Relaxed surfaces of FeNi2 (Immm)

Miller indices refer to the conventional cell with roughly a = 2.5 Å, b = 7.5 Å, c = 3.5 Å. A slab's termination, or an adsorbate's site, needn't be the most stable one. Unless it was free, the lattice is the bulk crystal's, which may come from another functional.

A (101) slab (5 Fe and 10 Ni atoms, net moment 20.4 μB), relaxed in RPBE:
15
Lattice="4.3553 0 0 -2.1776 3.8416 0 0 0 22.4" pbc="T T F"
Fe 0.041 0 7.048
Ni 2.191 1.278 7.122
Ni 0.014 2.563 7.122
Fe 2.877 0 9.123
Ni 0.679 1.274 9.126
Ni 2.856 2.568 9.126
Fe 1.383 0 11.2
Ni 3.56 1.283 11.2
Ni 1.383 2.558 11.2
Fe 4.243 0 13.277
Ni 2.086 1.274 13.274
Ni -0.091 2.568 13.274
Ni 0.574 1.278 15.278
Ni 2.751 2.563 15.278
Fe 2.724 0 15.352

A (101) slab with O added as an adsorbate (15 Fe, 30 Ni and 1 O atoms, net moment 61.3 μB), relaxed in RPBE with the first 27 atoms held:
46
Lattice="-6.5329 3.8416 0 -6.5329 -3.8416 0 0 0 22.4" pbc="T T F"
Fe -13.025 0 5.798
Fe -8.67 0 5.798
Fe -4.315 0 5.798
Ni -8.697 -2.563 5.872
Ni -10.875 -1.278 5.872
Ni -6.519 -1.278 5.872
Ni -10.875 1.278 5.872
Ni -6.519 1.278 5.872
Ni -8.697 2.563 5.872
Ni -5.854 -2.568 7.876
Ni -8.032 -1.274 7.876
Ni -3.676 -1.274 7.876
Fe -10.189 0 7.873
Fe -5.833 0 7.873
Fe -1.478 0 7.873
Ni -8.032 1.274 7.876
Ni -3.676 1.274 7.876
Ni -5.854 2.568 7.876
Ni -7.328 -2.558 9.95
Ni -9.506 -1.283 9.95
Ni -5.15 -1.283 9.95
Fe -11.683 0 9.95
Fe -7.328 0 9.95
Fe -2.973 0 9.95
Ni -9.506 1.283 9.95
Ni -5.15 1.283 9.95
Ni -7.328 2.558 9.95
Ni -4.449 -2.568 12.027
Ni -6.625 -1.28 12.031
Ni -2.291 -1.272 12.03
Fe -8.818 0.002 12.005
Fe -4.477 -0.008 12.031
Fe -0.11 0.009 12.026
Ni -6.63 1.276 12.011
Ni -2.275 1.271 12.006
Ni -4.458 2.567 12
Ni -8.173 -1.273 13.997
Ni -8.144 1.278 14.004
Ni -3.776 1.299 13.996
Ni -5.971 2.559 14.005
Ni -3.755 -1.276 14.136
Fe -10.328 -0.056 14.055
Fe -6.028 0.032 14.145
Fe -1.625 -0.006 14.064
Ni -5.984 -2.604 14.162
O -5.258 -1.229 15.243

A (101) slab with O added as an adsorbate (15 Fe, 30 Ni and 1 O atoms, net moment 61.4 μB), relaxed in RPBE with the first 27 atoms held:
46
Lattice="-6.5329 3.8416 0 -6.5329 -3.8416 0 0 0 22.4" pbc="T T F"
Fe -13.025 0 5.798
Fe -8.67 0 5.798
Fe -4.315 0 5.798
Ni -8.697 -2.563 5.872
Ni -10.875 -1.278 5.872
Ni -6.519 -1.278 5.872
Ni -10.875 1.278 5.872
Ni -6.519 1.278 5.872
Ni -8.697 2.563 5.872
Ni -5.854 -2.568 7.876
Ni -8.032 -1.274 7.876
Ni -3.676 -1.274 7.876
Fe -10.189 0 7.873
Fe -5.833 0 7.873
Fe -1.478 0 7.873
Ni -8.032 1.274 7.876
Ni -3.676 1.274 7.876
Ni -5.854 2.568 7.876
Ni -7.328 -2.558 9.95
Ni -9.506 -1.283 9.95
Ni -5.15 -1.283 9.95
Fe -11.683 0 9.95
Fe -7.328 0 9.95
Fe -2.973 0 9.95
Ni -9.506 1.283 9.95
Ni -5.15 1.283 9.95
Ni -7.328 2.558 9.95
Ni -4.464 -2.568 12.023
Ni -6.622 -1.282 12.028
Ni -2.276 -1.268 12.021
Fe -8.82 0 12.003
Fe -4.473 0 12.012
Fe -0.121 0 12.028
Ni -6.622 1.282 12.028
Ni -2.276 1.268 12.021
Ni -4.464 2.568 12.023
Ni -8.171 -1.259 14
Ni -3.806 -1.267 14.009
Ni -8.171 1.259 14
Ni -3.806 1.267 14.009
Ni -5.962 -2.543 14.127
Fe -10.295 0 14.063
Fe -6 0 14.071
Ni -5.962 2.543 14.127
Fe -1.699 0 14.156
O -0.21 0 15.245

A (101) slab with O added as an adsorbate (15 Fe, 30 Ni and 1 O atoms, net moment 61.5 μB), relaxed in RPBE with the first 27 atoms held:
46
Lattice="-6.5329 3.8416 0 -6.5329 -3.8416 0 0 0 22.4" pbc="T T F"
Fe -13.025 0 5.798
Fe -8.67 0 5.798
Fe -4.315 0 5.798
Ni -8.697 -2.563 5.872
Ni -10.875 -1.278 5.872
Ni -6.519 -1.278 5.872
Ni -10.875 1.278 5.872
Ni -6.519 1.278 5.872
Ni -8.697 2.563 5.872
Ni -5.854 -2.568 7.876
Ni -8.032 -1.274 7.876
Ni -3.676 -1.274 7.876
Fe -10.189 0 7.873
Fe -5.833 0 7.873
Fe -1.478 0 7.873
Ni -8.032 1.274 7.876
Ni -3.676 1.274 7.876
Ni -5.854 2.568 7.876
Ni -7.328 -2.558 9.95
Ni -9.506 -1.283 9.95
Ni -5.15 -1.283 9.95
Fe -11.683 0 9.95
Fe -7.328 0 9.95
Fe -2.973 0 9.95
Ni -9.506 1.283 9.95
Ni -5.15 1.283 9.95
Ni -7.328 2.558 9.95
Ni -4.445 -2.556 12.036
Ni -6.627 -1.276 12.001
Ni -2.268 -1.267 12.016
Fe -8.82 0.017 12.03
Fe -4.46 -0.013 12.03
Fe -0.126 0.005 12.023
Ni -6.645 1.266 12.031
Ni -2.27 1.278 12.015
Ni -4.458 2.569 11.996
Ni -5.971 -2.552 14.005
Ni -8.132 -1.257 14.004
Ni -3.787 1.309 13.997
Ni -5.934 2.575 13.996
Ni -3.831 -1.302 14.138
Fe -10.37 -0.052 14.064
Fe -5.983 -0.006 14.058
Fe -1.6 0.066 14.171
Ni -8.108 1.271 14.154
O -2.326 -1.239 15.254
